Relaxed surfaces of Si3P3Ga4N13 (P-43n)

Miller indices refer to the conventional cell with roughly a = 8.0 Å. A slab's termination, or an adsorbate's site, needn't be the most stable one. Unless it was free, the lattice is the bulk crystal's, which may come from another functional.

A (111) slab (24 Ga, 78 N, 18 P and 18 Si atoms), relaxed in r2SCAN with the first 60 atoms held:
138
Lattice="11.3456 0 0 5.6728 9.8256 0 0 0 28.536" pbc="T T F"
Ga 11.346 6.55 11.602
N 0 0 11.833
N 4.163 0.751 12.302
N 8.614 3.229 12.302
N 4.242 5.845 12.302
N 7.183 0.692 12.385
N 2.681 3.259 12.385
N 11.396 3.425 12.406
N 7.154 5.874 12.385
N 8.614 8.069 12.406
N 14.027 8.157 12.406
N 12.776 5.666 12.556
N 9.864 5.754 12.556
N 11.396 8.232 12.556
Si 9.927 4.094 12.991
P 12.764 4.094 12.991
P 8.509 6.55 12.991
Si 14.182 6.55 12.991
Si 9.927 9.007 12.991
P 12.764 9.007 12.991
Ga 3.971 2.293 13.455
Ga 7.375 2.293 13.455
Ga 5.673 5.24 13.455
Ga 0 0 13.918
N 5.673 3.275 14.149
N 12.856 4.026 14.618
N 8.405 6.505 14.618
N 12.776 9.12 14.618
N 2.732 1.519 14.722
N 8.665 1.607 14.722
N 9.836 3.968 14.701
N 14.337 6.534 14.701
N 5.622 6.7 14.722
N 9.864 9.15 14.701
N 11.295 1.682 14.872
N 15.588 8.941 14.872
N 7.154 9.029 14.872
P 2.836 0 15.307
Si 8.509 0 15.307
Si 1.418 2.456 15.307
P 9.927 2.456 15.307
P 4.255 7.369 15.307
Si 7.091 7.369 15.307
Ga 9.644 5.568 15.77
Ga 13.047 5.568 15.77
Ga 11.346 8.516 15.77
Ga 5.673 3.275 16.234
N 11.346 6.55 16.465
N 9.915 2.57 16.934
N 15.508 7.302 16.934
N 8.614 9.78 16.934
N 5.724 0.15 17.038
N 12.827 2.599 17.017
N 2.941 4.794 17.038
N 8.354 4.882 17.038
N 7.183 7.243 17.017
N 14.027 9.809 17.017
N 7.104 2.39 17.188
N 4.191 2.478 17.188
N 5.724 4.957 17.188
Ga 0 0 7.337
N 8.468 1.192 7.661
N 2.471 1.896 7.661
N 6.08 6.738 7.661
N 11.2 1.796 7.791
N 12.2 4.207 7.845
N 8.889 6.982 7.845
N 12.948 8.462 7.845
N 15.536 8.801 7.791
N 7.301 9.054 7.791
P 12.562 2.722 8.262
P 7.422 7.412 8.262
P 14.053 9.518 8.262
Si 2.568 0.46 8.434
Si 9.664 1.994 8.434
Si 4.787 7.372 8.434
Ga 12.806 5.442 9.01
Ga 9.656 5.839 9.01
Ga 11.575 8.369 9.01
N 11.346 6.55 9.682
Ga 5.673 3.275 9.88
N 3.017 0.014 9.999
N 5.641 0.158 10.039
N 9.825 2.606 9.999
N 12.704 2.551 9.953
N 8.388 4.807 10.039
N 2.989 4.861 10.039
N 4.176 7.205 9.999
N 7.203 7.374 9.953
N 14.13 9.726 9.953
N 4.17 2.359 10.244
N 7.218 2.431 10.244
N 5.631 5.035 10.244
P 4.274 0.79 10.691
Si 7.164 0.753 10.672
Si 2.743 3.245 10.672
P 8.525 3.307 10.691
P 4.22 5.729 10.691
Si 7.112 5.827 10.672
Ga 11.342 1.969 11.17
Ga 7.38 8.845 11.17
Ga 15.315 8.838 11.17
Si 4.242 0.818 17.644
Si 8.516 3.265 17.644
Si 4.26 5.743 17.644
P 7.092 0.808 17.658
P 2.827 3.28 17.658
P 7.1 5.737 17.658
Ga 11.354 1.911 18.156
Ga 7.324 8.863 18.156
Ga 15.36 8.877 18.156
Ga 11.346 6.55 18.34
N 0 0 18.35
N 9.955 5.664 19.092
N 12.809 5.79 19.092
N 11.273 8.198 19.092
N 4.099 0.658 19.326
N 7.167 0.705 19.269
N 8.726 3.221 19.326
N 2.7 3.267 19.269
N 4.193 5.947 19.326
N 7.152 5.854 19.269
N 11.301 3.463 19.87
P 9.853 4.265 19.925
P 14.071 6.401 19.925
N 8.694 8.133 19.87
N 14.042 8.055 19.87
P 10.112 8.986 19.925
Si 12.823 4.3 19.958
Si 8.658 6.396 19.958
Si 12.556 8.955 19.958
Ga 5.616 1.469 20.329
Ga 7.266 4.129 20.329
Ga 4.137 4.228 20.329
N 5.673 3.275 20.701
N 8.866 5.015 21.119
N 13.915 5.17 21.119
N 11.256 9.466 21.119

A (110) slab (16 Ga, 52 N, 12 P and 12 Si atoms), relaxed in r2SCAN:
92
Lattice="8.0226 0 0 0 11.3456 0 0 0 25.2856" pbc="T T F"
N 0.952 1.559 6.951
N 5.181 4.414 7.1
N 4.169 0.325 7.156
Ga 2.74 1.41 7.316
Ga 6.996 4.481 7.608
N 7.162 0.088 8.317
P 0.06 1.466 8.258
P 4.119 4.273 8.271
N 3.092 5.585 8.285
N 6.993 2.684 8.421
N 3.047 3.024 8.357
N 2.816 8.389 8.359
N 6.833 8.625 8.366
Si 3.754 7.076 8.603
Si 7.782 9.931 8.618
Ga 5.192 0.003 8.67
Ga 1.099 5.575 8.665
N 1.068 1.455 9.604
N 5.075 7.093 9.633
N 5.002 4.187 9.698
P 1.968 8.488 9.707
P 5.985 8.484 9.71
N 1.064 9.879 9.657
Si 6.022 2.783 9.844
Si 2.084 2.85 9.802
N 1.061 7.132 9.852
N 5.083 9.835 9.879
N 5.109 1.369 10.059
N 1.135 4.238 10.07
Ga 1.214 0.043 10.921
Ga 5.223 5.621 10.964
N 3.121 0.034 11.148
N 7.147 5.566 11.101
N 6.859 8.338 11.11
N 2.852 8.602 11.101
N 3.019 2.653 11.231
N 7.015 2.956 11.239
Si 7.998 7.058 11.168
Si 3.979 9.893 11.179
P 4.037 1.381 11.274
P 0.031 4.21 11.265
N 0.872 7.147 12.626
Ga 2.79 7.362 12.597
Ga 6.802 9.59 12.598
N 4.882 9.792 12.633
N 8.021 11.328 12.631
N 4.884 1.474 12.659
Ga 6.801 1.689 12.689
Ga 2.79 3.917 12.687
N 0.87 4.119 12.652
N 4.009 5.656 12.655
P 0.025 7.054 14.012
N 3.004 8.629 14.046
P 4.043 9.883 14.02
Si 3.987 1.385 14.118
Si 7.99 4.22 14.107
N 7.132 5.707 14.138
N 7.03 8.326 14.054
N 2.848 2.665 14.176
N 6.863 2.929 14.184
N 3.136 11.239 14.185
Ga 1.212 11.293 14.322
Ga 5.225 5.716 14.365
N 1.098 7.042 15.227
N 5.146 9.91 15.216
N 5.072 1.46 15.434
N 1.072 4.162 15.407
Si 2.011 8.456 15.442
Si 6.096 8.523 15.484
P 1.974 2.811 15.575
P 5.98 2.815 15.579
N 5.076 4.206 15.629
N 0.991 9.86 15.588
N 1.064 1.42 15.653
N 5.079 7.127 15.681
Ga 1.18 5.676 16.616
Ga 5.111 11.248 16.62
Si 7.765 1.403 16.683
Si 3.771 4.258 16.667
N 6.827 2.716 16.926
N 2.822 2.952 16.92
N 2.981 8.356 16.865
N 7.058 8.697 16.928
N 3.151 5.761 16.968
P 4.071 7.139 17.027
P 0.108 9.946 17.015
N 7.103 11.258 17.001
Ga 2.984 10.153 17.678
Ga 6.752 7.083 17.969
N 0.157 5.998 18.129
N 1.17 10.087 18.185
N 4.963 7.232 18.335

A (111) slab (24 Ga, 78 N, 18 P and 18 Si atoms), relaxed in r2SCAN with the first 48 atoms held:
138
Lattice="11.3456 0 0 5.6728 9.8256 0 0 0 28.0671" pbc="T T F"
Ga 11.346 6.55 11.602
N 0 0 11.833
N 4.163 0.751 12.302
N 8.614 3.229 12.302
N 4.242 5.845 12.302
N 7.183 0.692 12.385
N 2.681 3.259 12.385
N 11.396 3.425 12.406
N 7.154 5.874 12.385
N 8.614 8.069 12.406
N 14.027 8.157 12.406
N 12.776 5.666 12.556
N 9.864 5.754 12.556
N 11.396 8.232 12.556
Si 9.927 4.094 12.991
P 12.764 4.094 12.991
P 8.509 6.55 12.991
Si 14.182 6.55 12.991
Si 9.927 9.007 12.991
P 12.764 9.007 12.991
Ga 3.971 2.293 13.455
Ga 7.375 2.293 13.455
Ga 5.673 5.24 13.455
Ga 0 0 13.918
N 5.673 3.275 14.149
N 12.856 4.026 14.618
N 8.405 6.505 14.618
N 12.776 9.12 14.618
N 2.732 1.519 14.722
N 8.665 1.607 14.722
N 9.836 3.968 14.701
N 14.337 6.534 14.701
N 5.622 6.7 14.722
N 9.864 9.15 14.701
N 11.295 1.682 14.872
N 15.588 8.941 14.872
N 7.154 9.029 14.872
P 2.836 0 15.307
Si 8.509 0 15.307
Si 1.418 2.456 15.307
P 9.927 2.456 15.307
P 4.255 7.369 15.307
Si 7.091 7.369 15.307
Ga 9.644 5.568 15.77
Ga 13.047 5.568 15.77
Ga 11.346 8.516 15.77
Ga 5.673 3.275 16.234
N 11.346 6.55 16.465
Ga 0 0 7.416
N 8.601 1.432 7.745
N 2.613 1.661 7.745
N 5.805 6.732 7.745
N 11.333 1.706 7.879
N 12.096 4.081 7.938
N 8.831 7.135 7.938
N 13.109 8.435 7.938
N 7.157 8.983 7.879
N 15.547 8.961 7.879
N 10.594 4.106 7.959
N 13.838 7.121 7.959
N 9.605 8.424 7.959
Si 2.862 0.046 8.301
Si 9.875 2.456 8.301
P 12.701 2.455 8.318
Si 4.281 7.324 8.301
P 7.122 7.424 8.318
P 14.215 9.772 8.318
Ga 9.791 5.641 8.845
Ga 12.91 5.658 8.845
Ga 11.336 8.351 8.845
N 11.346 6.55 9.682
Ga 5.673 3.275 9.854
N 5.619 0.16 10.012
N 12.75 2.537 9.986
N 8.397 4.786 10.012
N 3.002 4.88 10.012
N 7.168 7.341 9.986
N 14.119 9.773 9.986
N 2.951 0.05 10.063
N 9.827 2.53 10.063
N 4.241 7.245 10.063
N 4.183 2.375 10.281
N 7.198 2.435 10.281
N 5.638 5.016 10.281
P 4.236 0.785 10.666
Si 7.119 0.758 10.654
Si 2.77 3.281 10.654
P 8.547 3.276 10.666
P 4.235 5.764 10.666
Si 7.129 5.786 10.654
Ga 11.328 1.962 11.129
Ga 15.328 8.829 11.129
Ga 7.381 8.86 11.129
N 9.945 2.596 16.934
N 15.471 7.314 16.934
N 8.622 9.741 16.934
N 12.825 2.61 17.023
N 7.194 7.24 17.023
N 14.019 9.801 17.023
N 5.724 0.148 17.06
N 2.939 4.794 17.06
N 8.355 4.883 17.06
N 7.108 2.415 17.275
N 4.211 2.462 17.275
N 5.7 4.948 17.275
Si 4.232 0.755 17.637
P 7.1 0.805 17.602
P 2.82 3.274 17.602
Si 8.575 3.288 17.637
P 7.098 5.746 17.602
Si 4.211 5.783 17.637
Ga 11.342 1.88 18.089
Ga 7.303 8.888 18.089
Ga 15.392 8.883 18.089
N 0 0 18.35
Ga 11.346 6.55 18.673
N 4.079 0.66 19.347
N 7.176 0.734 19.259
N 2.72 3.244 19.259
N 8.734 3.202 19.347
N 7.122 5.848 19.259
N 4.205 5.963 19.347
N 11.308 3.344 19.533
N 14.141 8.121 19.533
N 8.588 8.186 19.533
N 9.927 5.615 19.658
N 12.865 5.79 19.658
N 11.245 8.247 19.658
Si 12.748 4.13 19.842
Si 8.548 6.546 19.842
Si 12.74 8.975 19.842
Ga 4.207 2.378 19.968
Ga 7.183 2.454 19.968
Ga 5.629 4.994 19.968
P 9.9 3.987 20.277
P 14.288 6.581 20.277
P 9.848 9.084 20.277
N 5.673 3.275 20.631

A (211) slab (32 Ga, 104 N, 24 P and 24 Si atoms), relaxed in r2SCAN with the first 78 atoms held:
184
Lattice="11.3456 0 0 0 13.8955 0 0 0 26.341" pbc="T T F"
Ga 5.673 6.253 10.692
Ga 5.673 13.201 10.692
Ga 1.702 1.621 11.019
Ga 9.644 1.621 11.019
Ga 1.702 8.569 11.019
Ga 9.644 8.569 11.019
N 1.431 5.354 11.117
N 9.915 12.302 11.117
P 4.255 3.474 11.183
Si 7.091 3.474 11.183
N 9.864 5.354 11.205
Si 4.255 10.422 11.183
P 7.091 10.422 11.183
N 1.482 12.302 11.205
N 4.242 5.101 11.296
N 7.154 5.184 11.326
N 7.104 12.048 11.296
N 4.191 12.131 11.326
N 2.941 0.469 11.956
N 8.354 0.552 11.985
N 0 2.316 12.002
Ga 0 4.4 12.002
Si 2.836 5.79 12.002
P 8.509 5.79 12.002
N 8.405 7.417 11.956
N 2.992 7.5 11.985
N 0 9.264 12.002
Ga 0 11.348 12.002
P 2.836 12.738 12.002
Si 8.509 12.738 12.002
N 5.724 0.573 12.152
N 5.622 7.52 12.152
N 4.163 2.868 12.694
N 7.183 9.816 12.694
Si 4.255 1.158 12.821
P 7.091 1.158 12.821
N 7.183 2.785 12.753
P 4.255 8.106 12.821
Si 7.091 8.106 12.821
N 4.163 9.733 12.753
N 8.614 5.204 13.52
N 2.732 12.152 13.52
N 2.681 5.204 13.608
N 8.665 12.152 13.608
N 0.051 5.354 13.683
N 11.295 12.302 13.683
Ga 0 1.621 13.967
Ga 0 8.569 13.967
Ga 3.971 3.937 14.294
Ga 7.375 3.937 14.294
Ga 3.971 10.885 14.294
Ga 7.375 10.885 14.294
N 7.104 0.723 14.392
N 4.242 7.67 14.392
N 4.191 0.723 14.48
P 1.418 5.79 14.458
Si 9.927 5.79 14.458
N 7.154 7.67 14.48
Si 1.418 12.738 14.458
P 9.927 12.738 14.458
N 9.915 0.469 14.572
N 1.482 0.552 14.601
N 1.431 7.417 14.572
N 9.864 7.5 14.601
N 2.732 2.785 15.231
N 8.614 9.733 15.231
P 2.836 1.158 15.277
Si 8.509 1.158 15.277
N 8.665 2.868 15.261
N 5.673 4.632 15.277
Ga 5.673 6.716 15.277
Si 2.836 8.106 15.277
P 8.509 8.106 15.277
N 2.681 9.816 15.261
N 5.673 11.58 15.277
Ga 5.673 13.664 15.277
N 11.295 2.888 15.427
N 0.051 9.836 15.427
N 8.561 0.42 6.811
N 2.784 7.368 6.811
N 0.152 0.771 7.08
N 11.194 7.719 7.08
N 3.141 1.091 7.526
N 8.204 8.039 7.526
Si 9.88 1.023 7.653
Si 1.466 7.971 7.653
P 1.371 1.228 7.925
N 3.876 2.26 7.868
N 9.653 2.776 7.871
N 6.939 3.206 7.879
Ga 11.177 3.714 7.946
P 9.975 8.176 7.925
N 7.469 9.208 7.868
N 1.693 9.724 7.871
N 4.406 10.154 7.879
Ga 0.169 10.662 7.946
Ga 3.852 6.576 7.995
Ga 7.494 13.523 7.995
N 1.393 2.836 8.099
N 9.953 9.784 8.099
Ga 7.361 6.429 8.177
Ga 3.985 13.377 8.177
Ga 5.671 2.132 8.646
P 8.305 3.435 8.598
N 8.643 5.127 8.584
Ga 5.675 9.08 8.646
P 3.041 10.383 8.598
N 2.703 12.075 8.584
Si 2.837 3.414 8.736
N 2.776 5.122 8.725
Si 8.509 10.362 8.736
N 8.569 12.069 8.725
N 5.616 6.939 8.83
N 5.729 13.887 8.83
N 0.06 5.225 8.92
N 11.285 12.173 8.92
N 9.796 0.452 9.404
N 1.476 0.558 9.441
N 1.549 7.4 9.404
N 9.869 7.505 9.441
P 1.474 5.791 9.541
Si 9.928 5.807 9.549
P 9.871 12.739 9.541
Si 1.418 12.755 9.549
N 8.396 2.913 10.2
N 2.95 9.86 10.2
N 2.956 2.919 10.377
N 5.598 3.042 10.399
N 8.39 9.867 10.377
N 5.748 9.989 10.399
N 9.798 5.088 16.025
N 1.549 5.184 15.958
N 1.548 12.036 16.025
N 9.797 12.132 15.958
Si 1.451 3.498 16.109
P 9.928 3.484 16.053
P 1.418 10.432 16.053
Si 9.895 10.446 16.109
N 2.947 0.57 16.795
N 8.398 7.517 16.795
N 8.336 0.595 16.875
N 3.009 7.542 16.875
N 5.699 0.758 16.989
N 5.647 7.706 16.989
Ga 5.554 3.932 17.29
Ga 5.791 10.88 17.29
Ga 1.695 6.255 17.557
Ga 9.677 6.292 17.552
Ga 1.669 13.24 17.552
Ga 9.651 13.203 17.557
N 9.915 3.021 17.659
N 1.43 9.969 17.659
Si 4.218 1.201 17.802
P 7.084 1.159 17.769
N 7.075 2.827 17.841
N 1.414 3.113 17.78
P 4.261 8.107 17.769
Si 7.127 8.148 17.802
N 4.27 9.775 17.841
N 9.932 10.061 17.78
N 4.098 2.91 17.919
N 7.247 9.858 17.919
Ga 0.064 1.857 17.994
Ga 11.282 8.805 17.994
N 11.332 0.057 18.059
N 0.014 7.005 18.059
Si 8.473 3.584 18.262
Si 2.873 10.532 18.262
N 2.859 5.113 18.689
N 8.479 5.156 18.745
N 2.866 12.104 18.745
N 8.486 12.061 18.689
P 2.734 3.4 18.823
N 5.74 5.219 18.811
P 8.612 10.347 18.823
N 5.605 12.167 18.811
Si 4.242 5.947 19.074
Si 7.104 12.894 19.074
N 4.001 0.499 19.314
N 7.255 0.621 19.259
N 7.345 7.447 19.314
N 4.091 7.569 19.259
P 7.151 5.912 19.465
P 4.195 12.86 19.465

A (221) slab (32 Ga, 104 N, 24 P and 24 Si atoms), relaxed in r2SCAN with the first 77 atoms held:
184
Lattice="11.3456 0 0 5.6728 17.0184 0 0 0 26.6424" pbc="T T F"
Ga 1.702 0.756 11.249
Ga 9.644 0.756 11.249
N 8.614 5.126 11.222
N 2.681 5.177 11.294
N 11.396 5.343 11.269
N 8.405 13.593 11.342
N 14.337 13.678 11.318
N 5.622 13.791 11.442
N 11.346 1.891 11.65
Si 9.927 6.146 11.65
P 12.764 6.146 11.65
Si 7.091 14.655 11.65
P 15.6 14.655 11.65
Ga 5.673 7.375 11.784
N 12.776 11.425 11.847
N 4.163 2.741 11.897
N 9.864 11.476 11.919
N 7.183 2.707 11.992
N 4.242 11.321 12.14
N 7.154 11.406 12.116
P 8.509 12.291 12.318
Si 14.182 12.291 12.318
Ga 11.346 15.695 12.318
Ga 3.971 4.538 12.586
Ga 7.375 4.538 12.586
N 8.405 8.908 12.559
N 2.992 8.959 12.631
N 5.622 9.125 12.606
N 2.941 0.356 12.679
N 8.354 0.441 12.655
N 5.724 0.554 12.779
Si 4.255 1.418 12.987
P 7.091 1.418 12.987
N 5.673 5.673 12.987
P 4.255 9.927 12.987
Si 7.091 9.927 12.987
Ga 11.346 11.157 13.121
N 12.856 6.523 13.234
N 15.588 15.207 13.184
N 9.836 6.489 13.33
N 7.154 15.257 13.256
N 12.776 15.103 13.477
N 9.864 15.188 13.453
Ga 11.346 2.458 13.655
P 8.509 16.073 13.655
Si 14.182 16.073 13.655
Ga 9.644 8.32 13.923
Ga 13.047 8.32 13.923
N 8.614 12.69 13.896
N 11.396 12.906 13.943
N 2.732 4.138 14.016
N 8.665 4.223 13.992
N 14.027 12.741 13.968
N 11.295 4.336 14.116
P 9.927 5.2 14.324
Si 12.764 5.2 14.324
N 11.346 9.455 14.324
Si 9.927 13.709 14.324
P 12.764 13.709 14.324
N 7.104 1.97 14.522
Ga 5.673 14.938 14.458
N 4.191 2.021 14.593
N 4.163 10.305 14.571
N 7.183 10.271 14.667
N 9.915 1.867 14.814
N 1.482 1.951 14.791
P 2.836 2.836 14.993
Si 8.509 2.836 14.993
Ga 5.673 6.24 14.993
N 8.405 16.472 15.233
N 8.354 8.005 15.329
Ga 7.375 12.102 15.26
Ga 15.317 12.102 15.26
N 14.337 16.523 15.305
N 5.622 16.688 15.28
N 2.941 7.92 15.353
N 5.724 8.118 15.453
N 11.235 2.623 7.147
N 2.618 2.182 7.174
N 8.419 2.009 7.339
Ga 11.295 0.815 7.358
P 1.56 3.43 7.35
Si 9.718 2.946 7.793
N 7.042 16.999 8.107
N 15.535 16.993 8.093
N 13.059 16.442 8.244
P 8.449 0.745 8.324
Si 2.745 0.966 8.269
N 5.676 6.463 8.547
N 9.517 16.388 8.474
N 3.115 6.033 8.574
N 8.398 6 8.62
N 5.704 14.739 8.553
N 13.839 15.145 8.625
Ga 5.626 4.606 8.813
N 8.879 15.346 8.802
P 4.15 7.165 8.888
Si 15.546 15.516 8.946
P 6.914 15.64 8.956
N 1.425 3.802 9.071
Si 7.171 6.945 9.128
N 9.813 3.866 9.193
Ga 11.439 16.68 9.286
N 12.15 12.347 9.434
N 10.627 12.394 9.414
N 4.189 3.743 9.494
N 7.156 3.835 9.481
Si 2.752 4.747 9.587
P 8.513 4.765 9.622
N 8.41 1.313 9.89
N 2.991 1.375 9.93
N 5.623 1.528 9.854
N 8.676 9.915 9.949
N 13.962 10.041 9.91
Ga 12.964 14.055 9.927
N 11.366 10.049 10.069
Ga 9.865 14 10.086
Ga 11.354 8.275 10.172
Si 9.962 10.965 10.245
P 4.25 2.333 10.314
Si 7.107 2.323 10.315
P 12.704 10.93 10.266
Ga 11.401 3.6 10.365
N 4.262 7.727 10.451
N 7.154 7.832 10.526
N 11.375 15.156 10.497
N 7.166 15.961 10.534
N 15.605 15.925 10.651
N 12.867 7.549 10.81
N 9.798 7.618 10.791
P 8.531 8.681 10.924
Si 14.219 8.676 10.894
Ga 5.671 12.026 11.379
N 5.673 13.071 15.126
Si 4.23 9.003 15.645
P 7.095 8.97 15.612
Si 1.406 0.468 15.784
P 9.952 0.473 15.775
Ga 5.667 1.786 15.788
N 9.932 5.798 15.839
N 12.828 5.841 15.921
N 12.861 14.117 15.935
N 9.812 14.088 16.009
N 7.089 5.639 16.224
N 4.213 5.689 16.16
Ga 9.87 15.973 16.226
Ga 12.83 16.056 16.209
P 2.874 6.577 16.303
Si 8.516 6.593 16.348
Ga 11.352 10.063 16.45
N 2.954 3.215 16.559
N 8.322 3.242 16.636
N 11.334 17.007 16.551
Si 12.746 12.647 16.735
N 5.71 3.409 16.759
N 8.61 11.879 16.813
N 14.149 11.794 16.861
N 11.258 11.963 16.921
Ga 11.336 5.446 17.121
Si 4.226 4.174 17.193
P 7.097 4.186 17.174
N 7.109 9.544 17.182
N 4.234 9.648 17.242
N 9.846 0.811 17.32
P 9.86 12.983 17.263
N 1.585 0.801 17.428
Si 8.582 10.321 17.356
Ga 9.878 2.642 17.533
Ga 1.451 2.621 17.575
N 9.939 9.433 17.631
N 12.864 9.583 17.576
N 11.336 3.725 17.866
N 2.772 7.057 17.896
N 8.681 7.059 18.001
Si 12.743 7.981 17.989
P 14.314 10.482 17.967
N 11.3 7.197 18.127
Ga 5.63 8.798 18.12
N 7.277 4.497 18.71
P 9.872 7.995 18.67
N 3.908 4.474 18.807
Ga 4.225 6.213 18.933
Ga 7.175 6.284 18.865
N 5.677 7.361 19.219
